Relaxed surfaces of Ti8C7 (Fm-3m)

Miller indices refer to the conventional cell with roughly a = 8.7 Å. A slab's termination, or an adsorbate's site, needn't be the most stable one. Unless it was free, the lattice is the bulk crystal's, which may come from another functional.

A (100) slab (14 C and 16 Ti atoms), relaxed in RPBE with the first 15 atoms held:
30
Lattice="6.1598 0 0 0 6.1598 0 0 0 21.2898" pbc="T T F"
Ti 0 0 6.092
C 1.53 1.53 6.115
C 4.629 1.53 6.115
C 1.53 4.629 6.115
C 4.629 4.629 6.115
Ti 3.08 3.08 6.206
Ti 3.08 0 6.265
Ti 0 3.08 6.265
C 3.08 0 8.334
Ti 1.58 1.58 8.334
Ti 4.58 1.58 8.334
C 0 3.08 8.334
C 3.08 3.08 8.334
Ti 1.58 4.58 8.334
Ti 4.58 4.58 8.334
Ti 0 0 10.514
Ti 3.08 0 10.482
C 1.54 1.54 10.511
C 4.619 1.54 10.511
Ti 0 3.08 10.482
Ti 3.08 3.08 10.459
C 1.54 4.619 10.511
C 4.619 4.619 10.511
Ti 1.484 1.484 12.588
Ti 4.676 1.484 12.588
Ti 1.484 4.676 12.588
Ti 4.676 4.676 12.588
C 0 0 12.681
C 3.08 0 12.798
C 0 3.08 12.798

A (100) slab (14 C and 16 Ti atoms), relaxed in RPBE with the first 15 atoms held:
30
Lattice="6.1598 0 0 0 6.1598 0 0 0 21.2898" pbc="T T F"
C 3.08 0 5.982
C 0 3.08 5.982
C 0 0 6.082
Ti 1.487 1.487 6.188
Ti 4.673 1.487 6.188
Ti 1.487 4.673 6.188
Ti 4.673 4.673 6.188
Ti 0 0 8.221
Ti 3.08 0 8.278
C 1.54 1.54 8.278
C 4.62 1.54 8.278
Ti 0 3.08 8.278
Ti 3.08 3.08 8.334
C 1.54 4.62 8.278
C 4.62 4.62 8.278
C 3.08 0 10.449
Ti 1.582 1.582 10.436
Ti 4.577 1.582 10.436
C 0 3.08 10.449
Ti 1.582 4.577 10.436
Ti 4.577 4.577 10.436
C 3.08 3.08 10.462
Ti 3.08 0 12.515
Ti 0 3.08 12.515
Ti 3.08 3.08 12.58
Ti 0 0 12.683
C 1.531 1.531 12.666
C 4.629 1.531 12.666
C 1.531 4.629 12.666
C 4.629 4.629 12.666

A (100) slab with H added as an adsorbate (14 C, 1 H and 16 Ti atoms), relaxed in RPBE with the first 15 atoms held:
31
Lattice="6.1598 0 0 0 6.1598 0 0 0 21.2898" pbc="T T F"
Ti 0 0 6.092
C 1.53 1.53 6.115
C 4.629 1.53 6.115
C 1.53 4.629 6.115
C 4.629 4.629 6.115
Ti 3.08 3.08 6.206
Ti 3.08 0 6.265
Ti 0 3.08 6.265
C 3.08 0 8.334
Ti 1.58 1.58 8.334
Ti 4.58 1.58 8.334
C 0 3.08 8.334
C 3.08 3.08 8.334
Ti 1.58 4.58 8.334
Ti 4.58 4.58 8.334
Ti 0 0 10.504
Ti 3.08 0 10.478
C 1.541 1.541 10.508
C 4.619 1.541 10.508
Ti 0 3.08 10.478
Ti 3.08 3.08 10.453
C 1.541 4.619 10.508
C 4.619 4.619 10.508
Ti 1.471 1.471 12.581
Ti 4.689 1.471 12.581
H 3.079 3.08 12.595
Ti 1.471 4.689 12.581
Ti 4.689 4.689 12.581
C 0 0 12.702
C 3.08 0 12.801
C 0 3.08 12.801
